Relaxed structures: P6/mmm HfB2(10-11) on Fd-3m MgRh2O4(110)

4 cells of HfB2(10-11) on 1 of MgRh2O4(110), with [1-210] along [1-10]; the film is strained by −3.3% and −3.8% in the plane and +0.7% along its normal. The learned potential PET-MAD placed the film on the substrate, for up to three pairs of terminations. DFT then relaxed up to 6 Å on each side of the interface, with the rest of the substrate held and the rest of the film rigid, and the same atoms of each slab alone.

The interface (48 B, 24 Hf, 16 Mg, 64 O and 32 Rh atoms), relaxed in r2SCAN+rVV10:
184
Lattice="6.029 0 0 0 8.5263 0 0 0 50.4" pbc="T T F"
O 6.022 0.956 7.08
Rh 0.001 7.638 7.219
O 0.003 5.523 7.379
Mg 0.002 2.231 8.545
Rh 1.536 5.314 8.642
Rh 4.498 5.313 8.645
O 1.402 7.39 8.597
O 4.629 7.39 8.598
O 1.585 3.36 8.761
O 4.449 3.36 8.763
Mg 3.016 8.474 8.769
Rh 3.016 3.202 10.12
O 3.017 5.232 10.056
O 6.028 5.468 10.053
Rh 0.002 7.478 10.139
O 6.028 0.999 10.239
O 3.015 1.159 10.25
Rh 1.502 1.075 11.639
Rh 4.527 1.077 11.64
Mg 0 4.237 11.623
O 1.387 7.545 11.624
O 4.644 7.545 11.624
O 1.616 3.11 11.662
O 4.412 3.109 11.665
Mg 3.015 6.383 11.66
O 0 0.984 13.032
O 3.015 1.147 13.032
Rh 3.015 3.197 13.147
Rh 0 7.46 13.147
O 3.015 5.247 13.262
O 0 5.41 13.262
Mg 3.015 0 14.654
Mg 0 2.132 14.654
O 1.623 3.279 14.654
O 4.407 3.279 14.654
Rh 1.507 5.329 14.654
Rh 4.522 5.329 14.654
O 1.392 7.379 14.654
O 4.637 7.379 14.654
O 3.015 5.247 16.047
O 0 5.41 16.047
Rh 3.015 3.197 16.162
Rh 0 7.46 16.162
O 0 0.984 16.277
O 3.015 1.147 16.277
Rh 1.507 1.066 17.669
Rh 4.522 1.066 17.669
O 1.623 3.116 17.669
O 4.407 3.116 17.669
Mg 0 4.263 17.669
Mg 3.015 6.395 17.669
O 1.392 7.542 17.669
O 4.637 7.542 17.669
O 0 0.984 19.061
O 3.015 1.147 19.061
Rh 3.015 3.197 19.176
Rh 0 7.46 19.176
O 3.015 5.247 19.291
O 0 5.41 19.291
Mg 3.015 0 20.683
Mg 0 2.132 20.683
O 1.623 3.279 20.683
O 4.407 3.279 20.683
Rh 1.507 5.329 20.683
Rh 4.522 5.329 20.683
O 1.392 7.379 20.683
O 4.637 7.379 20.683
O 3.015 5.247 22.076
O 0 5.41 22.076
Rh 3.015 3.197 22.191
Rh 0 7.46 22.191
O 0 0.984 22.306
O 3.015 1.147 22.306
Rh 1.507 1.066 23.698
Rh 4.522 1.066 23.698
O 1.623 3.116 23.698
O 4.407 3.116 23.698
Mg 0 4.263 23.698
Mg 3.015 6.395 23.698
O 1.392 7.542 23.698
O 4.637 7.542 23.698
O 0 0.984 25.09
O 3.015 1.147 25.09
Rh 3.015 3.197 25.205
Rh 0 7.46 25.205
O 3.015 5.247 25.32
O 0 5.41 25.32
O 1.634 3.276 26.634
Mg 2.985 0.07 26.712
Mg 6.015 2.163 26.682
Rh 1.49 5.311 26.707
Rh 4.513 5.308 26.718
O 1.37 7.348 26.75
O 4.382 3.264 26.784
O 4.625 7.356 26.782
O 5.846 0.849 28.065
O 2.999 5.223 28.083
O 6.007 5.389 28.112
Rh 2.855 3.121 28.231
Rh 6.008 7.438 28.3
O 2.814 1.075 28.389
O 1.055 3.073 29.146
Mg 3.126 6.846 29.217
Rh 1.045 1.135 29.528
Mg 5.499 4.239 29.586
O 4.794 7.666 29.937
O 3.998 3.1 30.04
O 1.459 7.486 29.995
Rh 4.63 1.167 30.152
Rh 1.825 4.127 30.758
O 3.586 5.823 30.91
O 2.074 1.486 31.153
Hf 1.865 6.811 32.042
B 3.429 4.94 32.065
B 0.388 4.962 32.075
Hf 4.922 6.908 32.081
B 1.974 0.607 32.238
B 4.96 0.723 32.158
Hf 3.497 2.562 32.256
Hf 0.468 2.52 32.367
B 4.946 4.399 32.745
B 0.438 0.111 32.79
B 3.461 0.119 32.847
B 1.909 4.513 32.837
B 1.961 3.33 34.169
B 4.955 3.337 34.186
B 0.434 7.575 34.173
B 3.452 7.561 34.183
Hf 0.425 5.196 34.546
Hf 3.452 5.206 34.536
Hf 1.949 0.929 34.597
Hf 4.963 0.924 34.566
B 0.433 2.791 34.89
B 3.46 2.79 34.896
B 1.939 7.045 34.893
B 4.963 7.046 34.892
B 1.943 5.966 36.348
B 4.959 5.97 36.348
B 0.437 1.708 36.355
B 3.456 1.707 36.357
Hf 1.946 3.56 36.698
Hf 4.959 3.559 36.708
Hf 0.437 7.822 36.713
Hf 3.452 7.824 36.713
B 1.945 1.162 37.073
B 4.959 1.162 37.073
B 0.438 5.425 37.073
B 3.452 5.425 37.073
B 1.945 0.083 38.51
B 4.959 0.083 38.51
B 0.437 4.346 38.51
B 3.452 4.346 38.51
Hf 0.438 1.954 38.863
Hf 3.452 1.954 38.863
Hf 1.945 6.217 38.863
Hf 4.959 6.217 38.863
B 1.945 3.814 39.217
B 4.96 3.814 39.217
B 0.438 8.078 39.217
B 3.452 8.078 39.217
B 1.944 2.735 40.677
B 4.959 2.735 40.677
B 0.437 6.998 40.677
B 3.451 6.998 40.677
Hf 1.944 0.326 40.987
Hf 4.959 0.326 40.987
Hf 0.437 4.589 40.987
Hf 3.452 4.589 40.987
B 0.438 2.179 41.363
B 3.452 2.179 41.363
B 1.945 6.442 41.363
B 4.959 6.442 41.363
B 0.439 1.068 42.893
B 3.454 1.068 42.893
B 1.946 5.331 42.893
B 4.961 5.331 42.893
Hf 1.947 2.938 43.143
Hf 4.961 2.938 43.143
Hf 0.44 7.201 43.143
Hf 3.454 7.201 43.143
B 1.946 0.472 43.42
B 4.961 0.472 43.42
B 0.439 4.736 43.42
B 3.454 4.736 43.42

The strained slab of P6/mmm HfB2(10-11) alone (48 B and 24 Hf atoms), relaxed in r2SCAN+rVV10:
72
Lattice="6.029 0 0 0 8.5263 0 0 0 25.6" pbc="T T F"
B 1.535 3.804 7.151
B 4.549 3.804 7.151
B 0.027 8.067 7.151
B 3.042 8.067 7.151
Hf 0.027 2.029 7.386
Hf 3.042 2.029 7.386
Hf 1.535 6.293 7.386
Hf 4.549 6.293 7.386
B 1.535 0.143 7.696
B 4.549 0.143 7.696
B 0.027 4.407 7.696
B 3.042 4.407 7.696
B 1.535 1.256 9.182
B 4.549 1.256 9.182
B 0.027 5.519 9.182
B 3.042 5.519 9.182
Hf 1.535 3.667 9.582
Hf 4.549 3.667 9.582
Hf 0.027 7.93 9.582
Hf 3.042 7.93 9.582
B 0.027 1.81 9.893
B 3.042 1.81 9.893
B 1.535 6.073 9.893
B 4.549 6.073 9.893
B 0.027 2.89 11.368
B 3.042 2.89 11.368
B 1.535 7.153 11.368
B 4.549 7.153 11.368
Hf 1.535 1.037 11.718
Hf 4.549 1.037 11.718
Hf 0.027 5.301 11.718
Hf 3.042 5.301 11.718
B 1.535 3.437 12.083
B 4.549 3.437 12.083
B 0.027 7.7 12.083
B 3.042 7.7 12.083
B 0.027 0.253 13.52
B 3.042 0.253 13.52
B 1.534 4.516 13.52
B 4.549 4.516 13.52
Hf 0.027 2.645 13.873
Hf 3.042 2.645 13.873
Hf 1.535 6.909 13.873
Hf 4.549 6.909 13.873
B 1.535 0.785 14.227
B 4.549 0.785 14.227
B 0.028 5.048 14.227
B 3.042 5.048 14.227
B 1.534 1.864 15.687
B 4.548 1.864 15.687
B 0.027 6.128 15.687
B 3.041 6.128 15.687
Hf 0.027 0.01 15.997
Hf 3.041 0.01 15.997
Hf 1.534 4.273 15.997
Hf 4.549 4.273 15.997
B 0.027 2.42 16.373
B 3.042 2.42 16.373
B 1.535 6.684 16.373
B 4.549 6.684 16.373
B 0.029 3.531 17.903
B 3.044 3.531 17.903
B 1.536 7.794 17.903
B 4.551 7.794 17.903
Hf 1.537 1.661 18.153
Hf 4.551 1.661 18.153
Hf 0.029 5.925 18.153
Hf 3.044 5.925 18.153
B 1.536 4.127 18.43
B 4.551 4.127 18.43
B 0.029 8.39 18.43
B 3.044 8.39 18.43

The interface (48 B, 24 Hf, 16 Mg, 64 O and 32 Rh atoms), relaxed in r2SCAN+rVV10:
184
Lattice="6.029 0 0 0 8.5263 0 0 0 50.4" pbc="T T F"
O 1.405 7.578 7.039
O 4.629 7.42 7.099
Rh 1.768 1.017 7.346
Mg 2.994 6.563 7.318
O 0.165 0.943 8.374
Rh 5.981 7.467 8.386
Rh 3 3.043 8.525
O 3.167 1.15 8.556
O 3.002 5.127 8.61
O 6.022 5.461 8.668
Mg 0.037 2.117 9.931
O 1.674 3.272 9.978
Rh 1.499 5.314 9.982
Rh 4.535 5.308 9.984
O 1.386 7.354 9.967
O 4.633 7.352 9.966
O 4.504 3.297 10.08
Mg 3.024 8.451 10.083
O 3.018 5.229 11.405
O 0 5.427 11.384
Rh 3.033 3.196 11.491
Rh 0 7.463 11.47
O 0.002 0.99 11.6
O 3.018 1.144 11.627
Rh 1.507 1.066 12.993
Rh 4.522 1.066 12.993
O 1.623 3.116 12.993
O 4.407 3.116 12.993
Mg 0 4.263 12.993
Mg 3.015 6.395 12.993
O 1.392 7.542 12.993
O 4.637 7.542 12.993
O 0 0.984 14.385
O 3.015 1.147 14.385
Rh 3.015 3.197 14.5
Rh 0 7.46 14.5
O 3.015 5.247 14.615
O 0 5.41 14.615
Mg 3.015 0 16.008
Mg 0 2.132 16.008
O 1.623 3.279 16.008
O 4.407 3.279 16.008
Rh 1.507 5.329 16.008
Rh 4.522 5.329 16.008
O 1.392 7.379 16.008
O 4.637 7.379 16.008
O 3.015 5.247 17.399
O 0 5.41 17.399
Rh 3.015 3.197 17.515
Rh 0 7.46 17.515
O 0 0.984 17.63
O 3.015 1.147 17.63
Rh 1.507 1.066 19.022
Rh 4.522 1.066 19.022
O 1.623 3.116 19.022
O 4.407 3.116 19.022
Mg 0 4.263 19.022
Mg 3.015 6.395 19.022
O 1.392 7.542 19.022
O 4.637 7.542 19.022
O 0 0.984 20.414
O 3.015 1.147 20.414
Rh 3.015 3.197 20.529
Rh 0 7.46 20.529
O 3.015 5.247 20.645
O 0 5.41 20.645
Mg 3.015 0 22.037
Mg 0 2.132 22.037
O 1.623 3.279 22.037
O 4.407 3.279 22.037
Rh 1.507 5.329 22.037
Rh 4.522 5.329 22.037
O 1.392 7.379 22.037
O 4.637 7.379 22.037
O 3.015 5.247 23.429
O 0 5.41 23.429
Rh 3.015 3.197 23.544
Rh 0 7.46 23.544
O 0 0.984 23.659
O 3.015 1.147 23.659
Rh 1.507 1.066 25.051
Rh 4.522 1.066 25.051
O 1.623 3.116 25.051
O 4.407 3.116 25.051
Mg 0 4.263 25.051
Mg 3.015 6.395 25.051
O 1.392 7.542 25.051
O 4.637 7.542 25.051
O 6.012 0.958 26.433
O 3.029 1.17 26.435
Rh 3.025 3.22 26.553
Rh 5.971 7.447 26.567
O 3.006 5.262 26.692
O 5.995 5.416 26.689
O 4.451 7.482 27.903
Mg 2.69 8.433 27.953
Mg 5.057 1.102 28.147
O 1.681 3.3 28.1
O 4.499 3.29 28.098
Rh 1.494 5.333 28.089
Rh 4.488 5.419 28.1
O 1.178 7.333 28.165
O 3.327 1.15 29.275
Mg 0.114 3.304 29.396
Rh 3.081 3.169 29.522
O 2.994 5.216 29.474
O 6.018 5.33 29.456
O 0.023 1.325 29.855
Rh 0.407 7.208 30.146
Rh 4.429 0.27 30.776
O 4.596 3.198 30.937
O 1.558 3.092 30.962
Hf 0.029 1.968 32.087
B 1.555 3.977 32.112
B 4.554 4.001 32.109
B 6.026 8.122 32.111
B 3.003 8.155 32.137
Hf 3.039 2.04 32.349
Hf 1.502 6.329 32.277
Hf 4.534 6.367 32.261
B 1.508 0.202 32.729
B 0.032 4.46 32.759
B 3.047 4.494 32.76
B 4.52 0.141 32.872
B 1.511 1.286 34.156
B 4.564 1.291 34.164
B 0.023 5.541 34.151
B 3.037 5.536 34.171
Hf 1.529 3.659 34.547
Hf 0.03 7.937 34.55
Hf 3.025 7.947 34.549
Hf 4.551 3.662 34.552
B 0.027 1.82 34.89
B 3.031 1.817 34.873
B 1.532 6.077 34.873
B 4.542 6.08 34.866
B 0.025 2.897 36.344
B 3.037 2.897 36.337
B 1.528 7.156 36.339
B 4.545 7.16 36.338
Hf 1.529 1.044 36.697
Hf 4.546 1.043 36.685
Hf 0.023 5.3 36.695
Hf 3.038 5.303 36.695
B 1.53 3.44 37.058
B 4.545 3.44 37.058
B 0.023 7.703 37.058
B 3.037 7.703 37.058
B 0.023 0.256 38.495
B 3.037 0.256 38.495
B 1.53 4.519 38.495
B 4.545 4.519 38.495
Hf 0.023 2.648 38.848
Hf 3.037 2.648 38.848
Hf 1.53 6.911 38.848
Hf 4.545 6.911 38.848
B 1.53 0.787 39.202
B 4.545 0.787 39.202
B 0.023 5.051 39.202
B 3.038 5.051 39.202
B 1.529 1.867 40.663
B 4.544 1.867 40.663
B 0.022 6.13 40.663
B 3.037 6.13 40.663
Hf 0.022 0.013 40.972
Hf 3.037 0.013 40.972
Hf 1.53 4.276 40.972
Hf 4.544 4.276 40.972
B 0.023 2.423 41.348
B 3.038 2.423 41.348
B 1.53 6.686 41.348
B 4.545 6.686 41.348
B 0.025 3.534 42.879
B 3.039 3.534 42.879
B 1.532 7.797 42.879
B 4.546 7.797 42.879
Hf 1.532 1.664 43.129
Hf 4.547 1.664 43.129
Hf 0.025 5.927 43.129
Hf 3.039 5.927 43.129
B 1.532 4.129 43.405
B 4.546 4.129 43.405
B 0.025 8.393 43.405
B 3.039 8.393 43.405

The interface (48 B, 24 Hf, 16 Mg, 64 O and 32 Rh atoms), relaxed in r2SCAN+rVV10:
184
Lattice="6.029 0 0 0 8.5263 0 0 0 50.4" pbc="T T F"
Rh 0.003 7.393 6.949
O 0.002 5.469 7.155
O 3.014 5.516 7.267
Rh 1.536 5.332 8.462
Rh 4.494 5.333 8.462
O 1.345 7.441 8.473
O 4.685 7.441 8.471
O 1.628 3.357 8.615
O 4.403 3.358 8.614
Mg 3.015 8.341 8.776
Mg 0.001 2.532 9.032
O 3.015 5.268 9.917
O 0.004 5.391 9.913
Rh 3.015 3.227 10.028
Rh 0.001 7.447 10.016
O 6.028 0.964 10.168
O 3.015 1.161 10.159
O 1.388 7.527 11.528
O 4.642 7.527 11.527
Rh 1.507 1.061 11.559
Rh 4.521 1.063 11.559
O 1.595 3.109 11.552
O 4.434 3.109 11.555
Mg 0.001 4.308 11.57
Mg 3.013 6.361 11.562
O 0 0.984 12.943
O 3.015 1.147 12.943
Rh 3.015 3.197 13.058
Rh 0 7.46 13.058
O 3.015 5.247 13.173
O 0 5.41 13.173
Mg 3.015 0 14.565
Mg 0 2.132 14.565
O 1.623 3.279 14.565
O 4.407 3.279 14.565
Rh 1.507 5.329 14.565
Rh 4.522 5.329 14.565
O 1.392 7.379 14.565
O 4.637 7.379 14.565
O 3.015 5.247 15.957
O 0 5.41 15.957
Rh 3.015 3.197 16.073
Rh 0 7.46 16.073
O 0 0.984 16.188
O 3.015 1.147 16.188
Rh 1.507 1.066 17.58
Rh 4.522 1.066 17.58
O 1.623 3.116 17.58
O 4.407 3.116 17.58
Mg 0 4.263 17.58
Mg 3.015 6.395 17.58
O 1.392 7.542 17.58
O 4.637 7.542 17.58
O 0 0.984 18.972
O 3.015 1.147 18.972
Rh 3.015 3.197 19.087
Rh 0 7.46 19.087
O 3.015 5.247 19.202
O 0 5.41 19.202
Mg 3.015 0 20.594
Mg 0 2.132 20.594
O 1.623 3.279 20.594
O 4.407 3.279 20.594
Rh 1.507 5.329 20.594
Rh 4.522 5.329 20.594
O 1.392 7.379 20.594
O 4.637 7.379 20.594
O 3.015 5.247 21.986
O 0 5.41 21.986
Rh 3.015 3.197 22.101
Rh 0 7.46 22.101
O 0 0.984 22.217
O 3.015 1.147 22.217
Rh 1.507 1.066 23.609
Rh 4.522 1.066 23.609
O 1.623 3.116 23.609
O 4.407 3.116 23.609
Mg 0 4.263 23.609
Mg 3.015 6.395 23.609
O 1.392 7.542 23.609
O 4.637 7.542 23.609
O 0 0.984 25.001
O 3.015 1.147 25.001
Rh 3.015 3.197 25.116
Rh 0 7.46 25.116
O 3.015 5.247 25.231
O 0 5.41 25.231
Mg 0 2.135 26.623
O 1.614 3.272 26.599
O 4.415 3.272 26.6
Rh 1.498 5.324 26.612
Rh 4.531 5.324 26.612
O 1.39 7.374 26.634
O 4.639 7.374 26.633
Mg 3.014 8.506 26.591
O 3.014 5.206 27.955
O 0 5.428 28.026
Rh 3.014 3.181 28.086
Rh -0.001 7.459 28.192
O 6.028 0.986 28.28
O 3.014 1.116 28.264
Mg 3.013 6.564 29.356
O 1.584 3.157 29.533
O 4.444 3.157 29.533
Rh 1.502 1.101 29.617
Rh 4.526 1.101 29.617
O 1.396 7.598 29.648
O 4.63 7.598 29.647
Mg 6.028 4.311 29.673
Rh 3.014 4.107 30.861
O 3.014 1.227 31.082
O -0.001 1.318 31.089
B -0.001 0.43 32.248
B 3.014 0.361 32.234
B 1.505 4.783 32.195
B 4.523 4.783 32.195
Hf 0 6.606 32.437
Hf 1.514 2.358 32.501
Hf 4.514 2.358 32.501
Hf 3.014 6.55 32.557
B 0 4.176 32.781
B 1.508 8.435 32.89
B 4.52 8.435 32.89
B 3.014 4.217 32.976
B 0 3.103 34.311
B 3.014 3.096 34.319
B 1.501 7.367 34.304
B 4.527 7.367 34.304
Hf 0 0.714 34.697
Hf 3.014 0.715 34.693
Hf 1.493 4.955 34.668
Hf 4.535 4.955 34.668
B 1.502 2.558 35.016
B 4.527 2.558 35.016
B 0 6.819 35.007
B 3.014 6.817 35.015
B 1.506 1.479 36.483
B 4.522 1.479 36.483
B 0 5.743 36.474
B 3.014 5.743 36.475
Hf 0 3.336 36.828
Hf 3.014 3.336 36.821
Hf 1.505 7.6 36.831
Hf 4.523 7.6 36.831
B 0 0.935 37.195
B 3.014 0.935 37.195
B 1.507 5.198 37.195
B 4.521 5.198 37.195
B 1.507 4.119 38.631
B 4.521 4.119 38.631
B -0.001 8.382 38.631
B 3.014 8.382 38.631
Hf 1.507 1.727 38.984
Hf 4.521 1.727 38.984
Hf 0 5.99 38.984
Hf 3.014 5.99 38.984
B 0 3.587 39.338
B 3.014 3.587 39.338
B 1.507 7.85 39.338
B 4.522 7.85 39.338
B 3.013 2.508 40.799
B 6.028 2.508 40.799
B 1.506 6.771 40.799
B 4.521 6.771 40.799
Hf 3.014 0.099 41.108
Hf 6.028 0.099 41.108
Hf 1.506 4.362 41.108
Hf 4.521 4.362 41.108
B 1.507 1.952 41.484
B 4.521 1.952 41.484
B 0 6.215 41.484
B 3.014 6.215 41.484
B 1.508 0.841 43.015
B 4.523 0.841 43.015
B 0.001 5.104 43.015
B 3.016 5.104 43.015
Hf 0.002 2.711 43.265
Hf 3.016 2.711 43.265
Hf 1.509 6.974 43.265
Hf 4.524 6.974 43.265
B 0.001 0.245 43.541
B 3.016 0.245 43.541
B 1.509 4.508 43.541
B 4.523 4.508 43.541

The slab of Fd-3m MgRh2O4(110) alone (16 Mg, 64 O and 32 Rh atoms), relaxed in r2SCAN+rVV10:
112
Lattice="6.029 0 0 0 8.5263 0 0 0 38.4" pbc="T T F"
Rh 0.003 7.393 7.062
O 0.002 5.469 7.268
O 3.014 5.516 7.38
Rh 1.536 5.332 8.575
Rh 4.494 5.333 8.574
O 1.345 7.441 8.585
O 4.685 7.441 8.584
O 1.628 3.357 8.728
O 4.403 3.358 8.727
Mg 3.015 8.341 8.889
Mg 0.001 2.532 9.144
O 3.015 5.268 10.029
O 0.004 5.391 10.025
Rh 3.015 3.227 10.141
Rh 0.001 7.447 10.128
O 6.028 0.964 10.281
O 3.015 1.161 10.272
O 1.388 7.527 11.641
O 4.642 7.527 11.64
Rh 1.507 1.061 11.672
Rh 4.521 1.063 11.672
O 1.595 3.109 11.665
O 4.434 3.109 11.667
Mg 0.001 4.308 11.682
Mg 3.013 6.361 11.675
O 0 0.984 13.055
O 3.015 1.147 13.055
Rh 3.015 3.197 13.17
Rh 0 7.46 13.17
O 3.015 5.247 13.286
O 0 5.41 13.286
Mg 3.015 0 14.678
Mg 0 2.132 14.678
O 1.623 3.279 14.678
O 4.407 3.279 14.678
Rh 1.507 5.329 14.678
Rh 4.522 5.329 14.678
O 1.392 7.379 14.678
O 4.637 7.379 14.678
O 3.015 5.247 16.07
O 0 5.41 16.07
Rh 3.015 3.197 16.185
Rh 0 7.46 16.185
O 0 0.984 16.3
O 3.015 1.147 16.3
Rh 1.507 1.066 17.692
Rh 4.522 1.066 17.692
O 1.623 3.116 17.692
O 4.407 3.116 17.692
Mg 0 4.263 17.692
Mg 3.015 6.395 17.692
O 1.392 7.542 17.692
O 4.637 7.542 17.692
O 0 0.984 19.084
O 3.015 1.147 19.084
Rh 3.015 3.197 19.2
Rh 0 7.46 19.2
O 3.015 5.247 19.315
O 0 5.41 19.315
Mg 3.015 0 20.707
Mg 0 2.132 20.707
O 1.623 3.279 20.707
O 4.407 3.279 20.707
Rh 1.507 5.329 20.707
Rh 4.522 5.329 20.707
O 1.392 7.379 20.707
O 4.637 7.379 20.707
O 3.015 5.247 22.099
O 0 5.41 22.099
Rh 3.015 3.197 22.214
Rh 0 7.46 22.214
O 0 0.984 22.329
O 3.015 1.147 22.329
Rh 1.507 1.066 23.721
Rh 4.522 1.066 23.721
O 1.623 3.116 23.721
O 4.407 3.116 23.721
Mg 0 4.263 23.721
Mg 3.015 6.395 23.721
O 1.392 7.542 23.721
O 4.637 7.542 23.721
O 0 0.984 25.113
O 3.015 1.147 25.113
Rh 3.015 3.197 25.229
Rh 0 7.46 25.229
O 3.015 5.247 25.344
O 0 5.41 25.344
Mg 3.014 0.038 26.728
Mg 0 2.108 26.732
O 1.625 3.27 26.741
O 4.405 3.27 26.742
Rh 1.507 5.327 26.727
Rh 4.523 5.327 26.728
O 1.408 7.374 26.732
O 4.62 7.374 26.732
O 3.014 5.224 28.111
O 0 5.438 28.124
Rh 3.014 3.182 28.27
Rh 0 7.494 28.274
O 6.028 1.022 28.386
O 3.013 1.135 28.375
Mg 3.018 6.729 29.318
Mg 6.024 4.057 29.494
O 1.394 7.618 29.666
O 4.636 7.623 29.667
Rh 1.486 1.056 29.828
Rh 4.541 1.063 29.83
O 1.659 3.168 29.775
O 4.365 3.164 29.778
O 0 1.277 31.013
O 3.014 1.145 31.122
Rh 2.974 3.022 31.432
